Relaxed surfaces of Ti3GeN2 (P63/mmc)

Miller indices refer to the conventional cell with roughly a = 3.0 Å, c = 17.9 Å. A slab's termination, or an adsorbate's site, needn't be the most stable one. Unless it was free, the lattice is the bulk crystal's, which may come from another functional.

A (10-10) slab (6 Ge, 12 N and 18 Ti atoms), relaxed in r2SCAN with the first 20 atoms held:
36
Lattice="2.997 0 0 0 17.8942 0 0 0 25.0819" pbc="T T F"
Ti 0 2.4 10.811
Ti 0 6.547 10.811
N 0 10.172 10.811
N 0 16.669 10.811
N 1.498 1.225 11.676
N 1.498 7.722 11.676
Ti 1.498 11.347 11.676
Ti 1.498 15.495 11.676
Ti 0 0 12.541
Ge 0 4.474 12.541
Ti 0 8.947 12.541
Ge 0 13.421 12.541
Ti 1.498 2.4 13.406
Ti 1.498 6.547 13.406
N 1.498 10.172 13.406
N 1.498 16.669 13.406
N 0 1.225 14.271
N 0 7.722 14.271
Ti 0 11.347 14.271
Ti 0 15.495 14.271
Ge 0 4.474 7.37
Ti 1.498 2.387 8.352
Ti 1.498 6.56 8.352
N 0 1.172 9.014
N 0 7.775 9.014
Ge 1.498 4.474 9.901
Ti 1.498 0.076 10.043
Ti 1.498 8.871 10.043
Ti 1.498 9.024 15.039
Ti 1.498 17.818 15.039
Ge 1.498 13.421 15.181
N 0 10.119 16.068
N 0 16.722 16.068
Ti 1.498 11.334 16.73
Ti 1.498 15.507 16.73
Ge 0 13.421 17.712

A (10-10) slab with H added as an adsorbate (12 Ge, 1 H, 24 N and 36 Ti atoms), relaxed in r2SCAN with the first 56 atoms held:
73
Lattice="5.994 0 0 0 17.8942 0 0 0 25.0819" pbc="T T F"
Ge 0 4.474 6.12
Ge 2.997 4.474 6.12
Ti 1.498 2.387 7.102
Ti 4.495 2.387 7.102
Ti 1.498 6.56 7.102
Ti 4.495 6.56 7.102
N 0 1.172 7.764
N 2.997 1.172 7.764
N 0 7.775 7.764
N 2.997 7.775 7.764
Ge 1.498 4.474 8.651
Ge 4.495 4.474 8.651
Ti 1.498 0.076 8.793
Ti 4.495 0.076 8.793
Ti 1.498 8.871 8.793
Ti 4.495 8.871 8.793
Ti 0 2.4 9.561
Ti 2.997 2.4 9.561
Ti 0 6.547 9.561
Ti 2.997 6.547 9.561
N 0 10.172 9.561
N 2.997 10.172 9.561
N 0 16.669 9.561
N 2.997 16.669 9.561
N 1.498 1.225 10.426
N 4.495 1.225 10.426
N 1.498 7.722 10.426
N 4.495 7.722 10.426
Ti 1.498 11.347 10.426
Ti 4.495 11.347 10.426
Ti 1.498 15.495 10.426
Ti 4.495 15.495 10.426
Ti 0 0 11.291
Ti 2.997 0 11.291
Ge 0 4.474 11.291
Ge 2.997 4.474 11.291
Ti 0 8.947 11.291
Ti 2.997 8.947 11.291
Ge 0 13.421 11.291
Ge 2.997 13.421 11.291
Ti 1.498 2.4 12.156
Ti 4.495 2.4 12.156
Ti 1.498 6.547 12.156
Ti 4.495 6.547 12.156
N 1.498 10.172 12.156
N 4.495 10.172 12.156
N 1.498 16.669 12.156
N 4.495 16.669 12.156
N 0 1.225 13.021
N 2.997 1.225 13.021
N 0 7.722 13.021
N 2.997 7.722 13.021
Ti 0 11.347 13.021
Ti 2.997 11.347 13.021
Ti 0 15.495 13.021
Ti 2.997 15.495 13.021
Ti 1.499 9.02 13.775
Ti 4.495 9.021 13.775
Ti 1.499 17.826 13.783
Ti 4.495 17.825 13.784
Ge 1.517 13.383 13.993
Ge 4.477 13.383 13.99
N 0 10.094 14.704
N 2.997 10.142 14.842
N 0 16.736 14.813
N 2.998 16.749 14.818
Ti 1.509 15.542 15.464
Ti 4.486 15.535 15.461
Ti 1.414 11.239 15.628
Ti 4.579 11.244 15.626
Ge 0.009 13.505 16.433
Ge 2.988 13.401 16.483
H 5.992 10.863 16.903

A (10-10) slab with H added as an adsorbate (12 Ge, 1 H, 24 N and 36 Ti atoms), relaxed in r2SCAN with the first 56 atoms held:
73
Lattice="5.994 0 0 0 17.8942 0 0 0 25.0819" pbc="T T F"
Ge 0 4.474 6.12
Ge 2.997 4.474 6.12
Ti 1.498 2.387 7.102
Ti 4.495 2.387 7.102
Ti 1.498 6.56 7.102
Ti 4.495 6.56 7.102
N 0 1.172 7.764
N 2.997 1.172 7.764
N 0 7.775 7.764
N 2.997 7.775 7.764
Ge 1.498 4.474 8.651
Ge 4.495 4.474 8.651
Ti 1.498 0.076 8.793
Ti 4.495 0.076 8.793
Ti 1.498 8.871 8.793
Ti 4.495 8.871 8.793
Ti 0 2.4 9.561
Ti 2.997 2.4 9.561
Ti 0 6.547 9.561
Ti 2.997 6.547 9.561
N 0 10.172 9.561
N 2.997 10.172 9.561
N 0 16.669 9.561
N 2.997 16.669 9.561
N 1.498 1.225 10.426
N 4.495 1.225 10.426
N 1.498 7.722 10.426
N 4.495 7.722 10.426
Ti 1.498 11.347 10.426
Ti 4.495 11.347 10.426
Ti 1.498 15.495 10.426
Ti 4.495 15.495 10.426
Ti 0 0 11.291
Ti 2.997 0 11.291
Ge 0 4.474 11.291
Ge 2.997 4.474 11.291
Ti 0 8.947 11.291
Ti 2.997 8.947 11.291
Ge 0 13.421 11.291
Ge 2.997 13.421 11.291
Ti 1.498 2.4 12.156
Ti 4.495 2.4 12.156
Ti 1.498 6.547 12.156
Ti 4.495 6.547 12.156
N 1.498 10.172 12.156
N 4.495 10.172 12.156
N 1.498 16.669 12.156
N 4.495 16.669 12.156
N 0 1.225 13.021
N 2.997 1.225 13.021
N 0 7.722 13.021
N 2.997 7.722 13.021
Ti 0 11.347 13.021
Ti 2.997 11.347 13.021
Ti 0 15.495 13.021
Ti 2.997 15.495 13.021
Ti 1.498 9.015 13.781
Ti 4.495 9.032 13.798
Ti 1.499 17.828 13.782
Ti 4.495 17.816 13.79
Ge 4.496 13.433 13.884
Ge 1.499 13.459 14.026
N 3.005 10.115 14.817
N 5.985 10.115 14.817
N 3.002 16.721 14.796
N 5.989 16.721 14.796
Ti 4.495 11.392 15.443
Ti 1.498 11.272 15.487
Ti 4.495 15.459 15.451
Ti 1.498 15.715 15.685
Ge 0.159 13.43 16.469
Ge 2.838 13.429 16.47
H 1.504 16.555 17.213

A (10-10) slab with H added as an adsorbate (12 Ge, 1 H, 24 N and 36 Ti atoms), relaxed in r2SCAN with the first 56 atoms held:
73
Lattice="5.994 0 0 0 17.8942 0 0 0 25.0819" pbc="T T F"
Ge 0 4.474 6.12
Ge 2.997 4.474 6.12
Ti 1.498 2.387 7.102
Ti 4.495 2.387 7.102
Ti 1.498 6.56 7.102
Ti 4.495 6.56 7.102
N 0 1.172 7.764
N 2.997 1.172 7.764
N 0 7.775 7.764
N 2.997 7.775 7.764
Ge 1.498 4.474 8.651
Ge 4.495 4.474 8.651
Ti 1.498 0.076 8.793
Ti 4.495 0.076 8.793
Ti 1.498 8.871 8.793
Ti 4.495 8.871 8.793
Ti 0 2.4 9.561
Ti 2.997 2.4 9.561
Ti 0 6.547 9.561
Ti 2.997 6.547 9.561
N 0 10.172 9.561
N 2.997 10.172 9.561
N 0 16.669 9.561
N 2.997 16.669 9.561
N 1.498 1.225 10.426
N 4.495 1.225 10.426
N 1.498 7.722 10.426
N 4.495 7.722 10.426
Ti 1.498 11.347 10.426
Ti 4.495 11.347 10.426
Ti 1.498 15.495 10.426
Ti 4.495 15.495 10.426
Ti 0 0 11.291
Ti 2.997 0 11.291
Ge 0 4.474 11.291
Ge 2.997 4.474 11.291
Ti 0 8.947 11.291
Ti 2.997 8.947 11.291
Ge 0 13.421 11.291
Ge 2.997 13.421 11.291
Ti 1.498 2.4 12.156
Ti 4.495 2.4 12.156
Ti 1.498 6.547 12.156
Ti 4.495 6.547 12.156
N 1.498 10.172 12.156
N 4.495 10.172 12.156
N 1.498 16.669 12.156
N 4.495 16.669 12.156
N 0 1.225 13.021
N 2.997 1.225 13.021
N 0 7.722 13.021
N 2.997 7.722 13.021
Ti 0 11.347 13.021
Ti 2.997 11.347 13.021
Ti 0 15.495 13.021
Ti 2.997 15.495 13.021
Ti 1.5 9.036 13.798
Ti 4.494 9.036 13.798
Ti 1.5 17.806 13.798
Ti 4.494 17.806 13.798
Ge 1.505 13.421 13.909
Ge 4.489 13.421 13.909
N 0 10.147 14.809
N 2.997 10.133 14.83
N 0 16.694 14.809
N 2.997 16.708 14.83
Ti 1.496 11.376 15.468
Ti 4.498 11.376 15.468
Ti 1.496 15.466 15.468
Ti 4.498 15.466 15.468
Ge 2.997 13.421 16.422
Ge 0 13.421 16.846
H 0 13.421 18.406

A (10-10) slab with OH added as an adsorbate (12 Ge, 1 H, 24 N, 1 O and 36 Ti atoms), relaxed in r2SCAN with the first 56 atoms held:
74
Lattice="5.994 0 0 0 17.8942 0 0 0 25.0819" pbc="T T F"
Ge 0 4.474 6.12
Ge 2.997 4.474 6.12
Ti 1.498 2.387 7.102
Ti 4.495 2.387 7.102
Ti 1.498 6.56 7.102
Ti 4.495 6.56 7.102
N 0 1.172 7.764
N 2.997 1.172 7.764
N 0 7.775 7.764
N 2.997 7.775 7.764
Ge 1.498 4.474 8.651
Ge 4.495 4.474 8.651
Ti 1.498 0.076 8.793
Ti 4.495 0.076 8.793
Ti 1.498 8.871 8.793
Ti 4.495 8.871 8.793
Ti 0 2.4 9.561
Ti 2.997 2.4 9.561
Ti 0 6.547 9.561
Ti 2.997 6.547 9.561
N 0 10.172 9.561
N 2.997 10.172 9.561
N 0 16.669 9.561
N 2.997 16.669 9.561
N 1.498 1.225 10.426
N 4.495 1.225 10.426
N 1.498 7.722 10.426
N 4.495 7.722 10.426
Ti 1.498 11.347 10.426
Ti 4.495 11.347 10.426
Ti 1.498 15.495 10.426
Ti 4.495 15.495 10.426
Ti 0 0 11.291
Ti 2.997 0 11.291
Ge 0 4.474 11.291
Ge 2.997 4.474 11.291
Ti 0 8.947 11.291
Ti 2.997 8.947 11.291
Ge 0 13.421 11.291
Ge 2.997 13.421 11.291
Ti 1.498 2.4 12.156
Ti 4.495 2.4 12.156
Ti 1.498 6.547 12.156
Ti 4.495 6.547 12.156
N 1.498 10.172 12.156
N 4.495 10.172 12.156
N 1.498 16.669 12.156
N 4.495 16.669 12.156
N 0 1.225 13.021
N 2.997 1.225 13.021
N 0 7.722 13.021
N 2.997 7.722 13.021
Ti 0 11.347 13.021
Ti 2.997 11.347 13.021
Ti 0 15.495 13.021
Ti 2.997 15.495 13.021
Ti 1.5 9.013 13.782
Ti 4.495 9.014 13.782
Ti 1.502 17.825 13.769
Ti 4.492 17.825 13.77
Ge 1.521 13.464 14.011
Ge 4.471 13.464 14.01
N 0 16.753 14.669
N 0 10.099 14.813
N 2.998 10.086 14.819
N 2.997 16.7 14.847
Ti 1.507 11.291 15.458
Ti 4.489 11.294 15.458
Ti 1.41 15.638 15.662
Ti 4.582 15.636 15.661
Ge 0.007 13.305 16.453
Ge 2.995 13.444 16.487
O 5.992 16.295 17.07
H 5.992 15.799 17.895

A (10-10) slab with OH added as an adsorbate (12 Ge, 1 H, 24 N, 1 O and 36 Ti atoms), relaxed in r2SCAN with the first 56 atoms held:
74
Lattice="5.994 0 0 0 17.8942 0 0 0 25.0819" pbc="T T F"
Ge 0 4.474 6.12
Ge 2.997 4.474 6.12
Ti 1.498 2.387 7.102
Ti 4.495 2.387 7.102
Ti 1.498 6.56 7.102
Ti 4.495 6.56 7.102
N 0 1.172 7.764
N 2.997 1.172 7.764
N 0 7.775 7.764
N 2.997 7.775 7.764
Ge 1.498 4.474 8.651
Ge 4.495 4.474 8.651
Ti 1.498 0.076 8.793
Ti 4.495 0.076 8.793
Ti 1.498 8.871 8.793
Ti 4.495 8.871 8.793
Ti 0 2.4 9.561
Ti 2.997 2.4 9.561
Ti 0 6.547 9.561
Ti 2.997 6.547 9.561
N 0 10.172 9.561
N 2.997 10.172 9.561
N 0 16.669 9.561
N 2.997 16.669 9.561
N 1.498 1.225 10.426
N 4.495 1.225 10.426
N 1.498 7.722 10.426
N 4.495 7.722 10.426
Ti 1.498 11.347 10.426
Ti 4.495 11.347 10.426
Ti 1.498 15.495 10.426
Ti 4.495 15.495 10.426
Ti 0 0 11.291
Ti 2.997 0 11.291
Ge 0 4.474 11.291
Ge 2.997 4.474 11.291
Ti 0 8.947 11.291
Ti 2.997 8.947 11.291
Ge 0 13.421 11.291
Ge 2.997 13.421 11.291
Ti 1.498 2.4 12.156
Ti 4.495 2.4 12.156
Ti 1.498 6.547 12.156
Ti 4.495 6.547 12.156
N 1.498 10.172 12.156
N 4.495 10.172 12.156
N 1.498 16.669 12.156
N 4.495 16.669 12.156
N 0 1.225 13.021
N 2.997 1.225 13.021
N 0 7.722 13.021
N 2.997 7.722 13.021
Ti 0 11.347 13.021
Ti 2.997 11.347 13.021
Ti 0 15.495 13.021
Ti 2.997 15.495 13.021
Ti 1.499 9.028 13.783
Ti 4.496 9.022 13.783
Ti 1.499 17.825 13.782
Ti 4.496 17.808 13.799
Ge 4.495 13.406 13.875
Ge 1.498 13.37 14.047
N 3 10.132 14.783
N 5.991 10.132 14.783
N 3.008 16.726 14.819
N 5.983 16.726 14.819
Ti 4.496 11.392 15.429
Ti 4.496 15.448 15.444
Ti 1.499 15.572 15.482
Ti 1.499 11.042 15.828
Ge 0.173 13.414 16.468
Ge 2.826 13.414 16.468
O 1.499 10.164 17.436
H 1.492 10.544 18.316

A (10-10) slab (12 Ge, 24 N and 36 Ti atoms), relaxed in r2SCAN with the first 56 atoms held:
72
Lattice="5.994 0 0 0 17.8942 0 0 0 25.0819" pbc="T T F"
Ge 0 4.474 6.12
Ge 2.997 4.474 6.12
Ti 1.498 2.387 7.102
Ti 4.495 2.387 7.102
Ti 1.498 6.56 7.102
Ti 4.495 6.56 7.102
N 0 1.172 7.764
N 2.997 1.172 7.764
N 0 7.775 7.764
N 2.997 7.775 7.764
Ge 1.498 4.474 8.651
Ge 4.495 4.474 8.651
Ti 1.498 0.076 8.793
Ti 4.495 0.076 8.793
Ti 1.498 8.871 8.793
Ti 4.495 8.871 8.793
Ti 0 2.4 9.561
Ti 2.997 2.4 9.561
Ti 0 6.547 9.561
Ti 2.997 6.547 9.561
N 0 10.172 9.561
N 2.997 10.172 9.561
N 0 16.669 9.561
N 2.997 16.669 9.561
N 1.498 1.225 10.426
N 4.495 1.225 10.426
N 1.498 7.722 10.426
N 4.495 7.722 10.426
Ti 1.498 11.347 10.426
Ti 4.495 11.347 10.426
Ti 1.498 15.495 10.426
Ti 4.495 15.495 10.426
Ti 0 0 11.291
Ti 2.997 0 11.291
Ge 0 4.474 11.291
Ge 2.997 4.474 11.291
Ti 0 8.947 11.291
Ti 2.997 8.947 11.291
Ge 0 13.421 11.291
Ge 2.997 13.421 11.291
Ti 1.498 2.4 12.156
Ti 4.495 2.4 12.156
Ti 1.498 6.547 12.156
Ti 4.495 6.547 12.156
N 1.498 10.172 12.156
N 4.495 10.172 12.156
N 1.498 16.669 12.156
N 4.495 16.669 12.156
N 0 1.225 13.021
N 2.997 1.225 13.021
N 0 7.722 13.021
N 2.997 7.722 13.021
Ti 0 11.347 13.021
Ti 2.997 11.347 13.021
Ti 0 15.495 13.021
Ti 2.997 15.495 13.021
Ti 1.499 9.018 13.783
Ti 4.496 9.031 13.795
Ti 1.499 17.823 13.783
Ti 4.496 17.811 13.795
Ge 4.495 13.421 13.901
Ge 1.498 13.421 13.957
N 3.001 10.119 14.819
N 5.99 10.119 14.819
N 3.002 16.724 14.819
N 5.99 16.724 14.819
Ti 1.499 11.29 15.492
Ti 4.496 11.374 15.463
Ti 4.496 15.468 15.464
Ti 1.499 15.551 15.492
Ge 0.096 13.421 16.459
Ge 2.903 13.421 16.459

A (10-10) slab (12 Ge, 24 N and 36 Ti atoms), relaxed in HSE06+D4 with the first 56 atoms held:
72
Lattice="5.994 0 0 0 17.8942 0 0 0 25.0819" pbc="T T F"
Ge 0 4.474 6.12
Ge 2.997 4.474 6.12
Ti 1.498 2.387 7.102
Ti 4.495 2.387 7.102
Ti 1.498 6.56 7.102
Ti 4.495 6.56 7.102
N 0 1.172 7.764
N 2.997 1.172 7.764
N 0 7.775 7.764
N 2.997 7.775 7.764
Ge 1.498 4.474 8.651
Ge 4.495 4.474 8.651
Ti 1.498 0.076 8.793
Ti 4.495 0.076 8.793
Ti 1.498 8.871 8.793
Ti 4.495 8.871 8.793
Ti 0 2.4 9.561
Ti 2.997 2.4 9.561
Ti 0 6.547 9.561
Ti 2.997 6.547 9.561
N 0 10.172 9.561
N 2.997 10.172 9.561
N 0 16.669 9.561
N 2.997 16.669 9.561
N 1.498 1.225 10.426
N 4.495 1.225 10.426
N 1.498 7.722 10.426
N 4.495 7.722 10.426
Ti 1.498 11.347 10.426
Ti 4.495 11.347 10.426
Ti 1.498 15.495 10.426
Ti 4.495 15.495 10.426
Ti 0 0 11.291
Ti 2.997 0 11.291
Ge 0 4.474 11.291
Ge 2.997 4.474 11.291
Ti 0 8.947 11.291
Ti 2.997 8.947 11.291
Ge 0 13.421 11.291
Ge 2.997 13.421 11.291
Ti 1.498 2.4 12.156
Ti 4.495 2.4 12.156
Ti 1.498 6.547 12.156
Ti 4.495 6.547 12.156
N 1.498 10.172 12.156
N 4.495 10.172 12.156
N 1.498 16.669 12.156
N 4.495 16.669 12.156
N 0 1.225 13.021
N 2.997 1.225 13.021
N 0 7.722 13.021
N 2.997 7.722 13.021
Ti 0 11.347 13.021
Ti 2.997 11.347 13.021
Ti 0 15.495 13.021
Ti 2.997 15.495 13.021
Ti 1.498 9.022 13.759
Ti 4.495 9.022 13.759
Ti 1.498 17.819 13.759
Ti 4.495 17.819 13.759
Ge 1.498 13.421 13.887
Ge 4.495 13.421 13.887
N 0 10.112 14.778
N 2.997 10.112 14.778
N 0 16.729 14.778
N 2.997 16.729 14.778
Ti 1.498 11.334 15.421
Ti 4.495 11.334 15.421
Ti 1.498 15.508 15.421
Ti 4.495 15.508 15.421
Ge 0 13.421 16.391
Ge 2.997 13.421 16.391

A (10-10) slab with H added as an adsorbate (12 Ge, 1 H, 24 N and 36 Ti atoms), relaxed in HSE06+D4 with the first 56 atoms held:
73
Lattice="5.994 0 0 0 17.8942 0 0 0 25.0819" pbc="T T F"
Ge 0 4.474 6.12
Ge 2.997 4.474 6.12
Ti 1.498 2.387 7.102
Ti 4.495 2.387 7.102
Ti 1.498 6.56 7.102
Ti 4.495 6.56 7.102
N 0 1.172 7.764
N 2.997 1.172 7.764
N 0 7.775 7.764
N 2.997 7.775 7.764
Ge 1.498 4.474 8.651
Ge 4.495 4.474 8.651
Ti 1.498 0.076 8.793
Ti 4.495 0.076 8.793
Ti 1.498 8.871 8.793
Ti 4.495 8.871 8.793
Ti 0 2.4 9.561
Ti 2.997 2.4 9.561
Ti 0 6.547 9.561
Ti 2.997 6.547 9.561
N 0 10.172 9.561
N 2.997 10.172 9.561
N 0 16.669 9.561
N 2.997 16.669 9.561
N 1.498 1.225 10.426
N 4.495 1.225 10.426
N 1.498 7.722 10.426
N 4.495 7.722 10.426
Ti 1.498 11.347 10.426
Ti 4.495 11.347 10.426
Ti 1.498 15.495 10.426
Ti 4.495 15.495 10.426
Ti 0 0 11.291
Ti 2.997 0 11.291
Ge 0 4.474 11.291
Ge 2.997 4.474 11.291
Ti 0 8.947 11.291
Ti 2.997 8.947 11.291
Ge 0 13.421 11.291
Ge 2.997 13.421 11.291
Ti 1.498 2.4 12.156
Ti 4.495 2.4 12.156
Ti 1.498 6.547 12.156
Ti 4.495 6.547 12.156
N 1.498 10.172 12.156
N 4.495 10.172 12.156
N 1.498 16.669 12.156
N 4.495 16.669 12.156
N 0 1.225 13.021
N 2.997 1.225 13.021
N 0 7.722 13.021
N 2.997 7.722 13.021
Ti 0 11.347 13.021
Ti 2.997 11.347 13.021
Ti 0 15.495 13.021
Ti 2.997 15.495 13.021
Ti 1.498 9.017 13.752
Ti 4.495 9.032 13.771
Ge 4.496 13.435 13.837
Ti 1.499 17.827 13.752
Ti 4.496 17.824 13.755
Ge 1.499 13.458 13.969
N 3.003 10.112 14.782
N 5.988 10.112 14.782
N 0 16.724 14.76
N 2.997 16.724 14.76
Ti 1.498 11.275 15.433
Ti 4.496 11.393 15.38
Ti 4.495 15.455 15.375
Ti 1.498 15.717 15.636
Ge 0.167 13.431 16.399
Ge 2.83 13.43 16.399
H 1.5 16.529 17.16

A (10-10) slab with H added as an adsorbate (12 Ge, 1 H, 24 N and 36 Ti atoms), relaxed in HSE06+D4 with the first 56 atoms held:
73
Lattice="5.994 0 0 0 17.8942 0 0 0 25.0819" pbc="T T F"
Ge 0 4.474 6.12
Ge 2.997 4.474 6.12
Ti 1.498 2.387 7.102
Ti 4.495 2.387 7.102
Ti 1.498 6.56 7.102
Ti 4.495 6.56 7.102
N 0 1.172 7.764
N 2.997 1.172 7.764
N 0 7.775 7.764
N 2.997 7.775 7.764
Ge 1.498 4.474 8.651
Ge 4.495 4.474 8.651
Ti 1.498 0.076 8.793
Ti 4.495 0.076 8.793
Ti 1.498 8.871 8.793
Ti 4.495 8.871 8.793
Ti 0 2.4 9.561
Ti 2.997 2.4 9.561
Ti 0 6.547 9.561
Ti 2.997 6.547 9.561
N 0 10.172 9.561
N 2.997 10.172 9.561
N 0 16.669 9.561
N 2.997 16.669 9.561
N 1.498 1.225 10.426
N 4.495 1.225 10.426
N 1.498 7.722 10.426
N 4.495 7.722 10.426
Ti 1.498 11.347 10.426
Ti 4.495 11.347 10.426
Ti 1.498 15.495 10.426
Ti 4.495 15.495 10.426
Ti 0 0 11.291
Ti 2.997 0 11.291
Ge 0 4.474 11.291
Ge 2.997 4.474 11.291
Ti 0 8.947 11.291
Ti 2.997 8.947 11.291
Ge 0 13.421 11.291
Ge 2.997 13.421 11.291
Ti 1.498 2.4 12.156
Ti 4.495 2.4 12.156
Ti 1.498 6.547 12.156
Ti 4.495 6.547 12.156
N 1.498 10.172 12.156
N 4.495 10.172 12.156
N 1.498 16.669 12.156
N 4.495 16.669 12.156
N 0 1.225 13.021
N 2.997 1.225 13.021
N 0 7.722 13.021
N 2.997 7.722 13.021
Ti 0 11.347 13.021
Ti 2.997 11.347 13.021
Ti 0 15.495 13.021
Ti 2.997 15.495 13.021
Ti 1.493 9.017 13.742
Ti 4.5 9.019 13.744
Ti 1.498 17.825 13.756
Ti 4.496 17.823 13.758
Ge 1.516 13.385 13.93
Ge 4.477 13.384 13.927
N 5.993 10.073 14.674
N 2.997 10.146 14.796
N 0 16.74 14.775
N 2.999 16.751 14.781
Ti 1.51 15.541 15.401
Ti 4.486 15.526 15.397
Ti 1.405 11.234 15.566
Ti 4.587 11.246 15.562
Ge 2.974 13.386 16.394
Ge 0.02 13.503 16.362
H 5.989 10.894 16.834

A (10-10) slab with OH added as an adsorbate (12 Ge, 1 H, 24 N, 1 O and 36 Ti atoms), relaxed in HSE06+D4 with the first 56 atoms held:
74
Lattice="5.994 0 0 0 17.8942 0 0 0 25.0819" pbc="T T F"
Ge 0 4.474 6.12
Ge 2.997 4.474 6.12
Ti 1.498 2.387 7.102
Ti 4.495 2.387 7.102
Ti 1.498 6.56 7.102
Ti 4.495 6.56 7.102
N 0 1.172 7.764
N 2.997 1.172 7.764
N 0 7.775 7.764
N 2.997 7.775 7.764
Ge 1.498 4.474 8.651
Ge 4.495 4.474 8.651
Ti 1.498 0.076 8.793
Ti 4.495 0.076 8.793
Ti 1.498 8.871 8.793
Ti 4.495 8.871 8.793
Ti 0 2.4 9.561
Ti 2.997 2.4 9.561
Ti 0 6.547 9.561
Ti 2.997 6.547 9.561
N 0 10.172 9.561
N 2.997 10.172 9.561
N 0 16.669 9.561
N 2.997 16.669 9.561
N 1.498 1.225 10.426
N 4.495 1.225 10.426
N 1.498 7.722 10.426
N 4.495 7.722 10.426
Ti 1.498 11.347 10.426
Ti 4.495 11.347 10.426
Ti 1.498 15.495 10.426
Ti 4.495 15.495 10.426
Ti 0 0 11.291
Ti 2.997 0 11.291
Ge 0 4.474 11.291
Ge 2.997 4.474 11.291
Ti 0 8.947 11.291
Ti 2.997 8.947 11.291
Ge 0 13.421 11.291
Ge 2.997 13.421 11.291
Ti 1.498 2.4 12.156
Ti 4.495 2.4 12.156
Ti 1.498 6.547 12.156
Ti 4.495 6.547 12.156
N 1.498 10.172 12.156
N 4.495 10.172 12.156
N 1.498 16.669 12.156
N 4.495 16.669 12.156
N 0 1.225 13.021
N 2.997 1.225 13.021
N 0 7.722 13.021
N 2.997 7.722 13.021
Ti 0 11.347 13.021
Ti 2.997 11.347 13.021
Ti 0 15.495 13.021
Ti 2.997 15.495 13.021
Ti 4.496 9.015 13.749
Ti 1.499 9.038 13.757
Ge 4.496 13.403 13.841
Ti 1.499 17.822 13.755
Ti 4.495 17.807 13.772
Ge 1.498 13.376 13.976
N 0.002 10.128 14.744
N 2.995 10.128 14.744
N 3.005 16.732 14.784
N 5.986 16.732 14.784
Ti 4.495 11.383 15.36
Ti 4.496 15.456 15.384
Ti 1.498 15.56 15.423
Ti 1.498 11.044 15.78
Ge 0.166 13.406 16.385
Ge 2.83 13.404 16.385
O 1.498 10.186 17.381
H 1.493 10.558 18.261
